Relaxed surfaces of Al4B6O15 (P21)

Miller indices refer to the conventional cell with roughly a = 8.6 Å, b = 4.8 Å, c = 10.8 Å, beta = 97.6°. A slab's termination, or an adsorbate's site, needn't be the most stable one. Unless it was free, the lattice is the bulk crystal's, which may come from another functional.

A (001) slab (8 Al, 12 B and 30 O atoms), relaxed in r2SCAN+rVV10:
50
Lattice="4.7423 0 0 0 8.691 0 0 0 22.3536" pbc="T T F"
O 2.206 2.856 6.985
O 4.577 2.987 6.956
O 1.872 5.763 7.146
O 4.228 5.755 7.101
O 1.928 8.683 7.131
O 4.313 8.684 7.196
B 0.997 2.734 7.63
B 3.389 3.106 7.628
B 0.675 5.504 7.74
B 3.107 0.182 7.802
B 3.058 6.045 7.772
B 0.763 8.418 7.813
O 0.928 2.399 8.963
O 3.349 3.394 8.981
O 3.146 6.652 9.006
O 3.042 0.603 9.114
O 0.64 5.077 9.054
O 0.836 7.841 9.064
Al 2.416 2.111 9.916
Al 4.686 6.505 9.97
Al 0.024 3.657 10.219
Al 2.31 7.962 10.284
O 1.576 0.866 11.156
O 3.825 2.162 11.164
O 1.625 3.526 11.176
O 3.996 5.165 11.178
O 1.454 6.529 11.19
O 3.947 7.825 11.198
Al 4.681 0.729 12.07
Al 2.395 5.034 12.135
Al 2.314 2.187 12.384
Al 0.045 6.58 12.438
O 0.671 8.088 13.24
O 3.207 0.85 13.289
O 0.775 2.039 13.348
O 3.011 3.614 13.3
O 0.978 5.297 13.372
O 3.299 6.292 13.391
B 3.134 0.273 14.541
B 0.686 2.646 14.582
B 3.046 3.187 14.614
B 0.736 8.509 14.551
B 1.017 5.585 14.725
B 3.368 5.958 14.724
O 1.942 0.007 15.158
O 4.299 0.008 15.223
O 4.243 2.928 15.208
O 1.857 2.936 15.252
O 2.206 5.704 15.398
O 4.577 5.835 15.368

A (001) slab (16 Al, 24 B and 60 O atoms), relaxed in r2SCAN+rVV10 with the first 60 atoms held:
100
Lattice="4.7423 0 0 0 8.691 0 0 0 33.3022" pbc="T T F"
Al 0.028 3.658 10.22
Al 2.309 7.962 10.282
O 1.576 0.867 11.156
O 3.826 2.161 11.165
O 1.628 3.526 11.175
O 3.999 5.165 11.179
O 1.455 6.53 11.189
O 3.947 7.824 11.198
Al 4.68 0.729 12.071
Al 2.399 5.033 12.134
Al 2.312 2.184 12.383
Al 0.05 6.58 12.435
O 0.669 8.089 13.238
O 3.203 0.849 13.291
O 0.77 2.038 13.346
O 3.008 3.614 13.296
O 0.986 5.299 13.37
O 3.307 6.291 13.39
B 3.127 0.27 14.54
B 0.677 2.648 14.578
B 3.038 3.19 14.611
B 0.73 8.505 14.552
B 1.031 5.586 14.722
B 3.382 5.958 14.722
O 1.934 0.005 15.157
O 1.846 2.945 15.247
O 4.233 2.928 15.203
O 4.291 8.69 15.221
O 2.221 5.701 15.394
O 4.593 5.84 15.365
O 2.222 1.41 17.937
O 4.593 1.549 17.909
O 1.862 4.323 18.099
O 4.217 4.305 18.055
O 4.305 7.245 18.145
O 1.919 7.251 18.081
B 1.011 1.292 18.581
B 3.402 1.665 18.58
B 0.667 4.061 18.691
B 3.048 4.603 18.724
B 0.756 6.98 18.762
B 3.101 7.436 18.751
O 0.935 0.959 19.913
O 3.357 1.951 19.932
O 0.637 3.637 20.006
O 3.141 5.212 19.956
O 0.832 6.401 20.012
O 3.04 7.853 20.064
Al 2.421 0.67 20.867
Al 4.683 5.066 20.919
Al 0.028 2.217 21.168
Al 2.309 6.522 21.231
O 3.826 0.72 22.114
O 1.628 2.085 22.124
O 3.999 3.725 22.127
O 1.455 5.089 22.137
O 3.947 6.384 22.146
O 1.576 8.117 22.105
Al 4.68 7.979 23.02
Al 2.399 3.592 23.083
O 2.207 2.854 6.986
O 4.579 2.985 6.957
O 1.872 5.762 7.145
O 4.228 5.754 7.101
O 1.928 8.684 7.13
O 4.312 8.685 7.195
B 0.998 2.733 7.63
B 3.39 3.105 7.629
B 0.675 5.504 7.739
B 3.107 0.183 7.801
B 3.058 6.044 7.771
B 0.763 8.418 7.812
O 0.929 2.399 8.963
O 3.351 3.394 8.982
O 3.145 6.651 9.005
O 3.042 0.603 9.114
O 0.64 5.077 9.054
O 0.836 7.842 9.063
Al 2.418 2.111 9.916
Al 4.685 6.505 9.969
Al 2.314 0.745 23.333
Al 0.047 5.139 23.386
O 3.011 2.173 24.248
O 0.671 6.647 24.189
O 3.207 8.099 24.239
O 0.774 0.599 24.297
O 0.98 3.856 24.321
O 3.3 4.851 24.339
B 0.686 1.206 25.531
B 0.736 7.067 25.501
B 3.134 7.523 25.49
B 3.047 1.747 25.563
B 1.019 4.145 25.673
B 3.369 4.517 25.672
O 1.941 7.257 26.108
O 1.857 1.496 26.201
O 4.243 1.488 26.157
O 4.299 7.258 26.172
O 2.207 4.265 26.346
O 4.579 4.396 26.316
